Relaxed surfaces of NiSiO3 (R-3)

Miller indices refer to the conventional cell with roughly a = 4.7 Å, c = 13.4 Å. A slab's termination, or an adsorbate's site, needn't be the most stable one. Unless it was free, the lattice is the bulk crystal's, which may come from another functional.

A (0001) slab (8 Ni, 24 O and 8 Si atoms), relaxed in r2SCAN+U:
40
Lattice="4.7113 0 0 -2.3557 4.0801 0 0 0 31.5526" pbc="T T F"
Ni 0 2.72 7.373
O 3.257 0.171 7.959
O 0.876 1.174 7.959
O 2.935 2.735 7.959
Si 2.356 1.36 8.872
Si 0 0 8.996
O 1.514 0.168 9.934
O 3.809 1.227 9.934
O 1.745 2.685 9.934
Ni 0 2.72 10.92
Ni 2.356 1.36 11.539
O 0.605 1.406 12.514
O -1.44 2.853 12.514
O 0.835 3.901 12.514
Si 0 0 13.382
Si 0 2.72 13.622
O -0.604 1.314 14.491
O 1.52 2.9 14.491
O -0.916 3.947 14.491
Ni 2.356 1.36 15.469
Ni 0 0 16.083
O 2.96 0.046 17.062
O 0.916 1.493 17.062
O 3.191 2.54 17.062
Si 0 2.72 17.931
Si 2.356 1.36 18.17
O -0.835 1.539 19.039
O 1.44 2.587 19.039
O -0.605 4.034 19.039
Ni 0 0 20.013
Ni 0 2.72 20.633
O 3.258 0.133 21.619
O 0.842 1.192 21.619
O 2.967 2.755 21.619
Si 2.356 1.36 22.557
Si 0 0 22.68
O 1.48 0.186 23.594
O 3.81 1.189 23.594
O 1.777 2.705 23.594
Ni 0 2.72 24.18
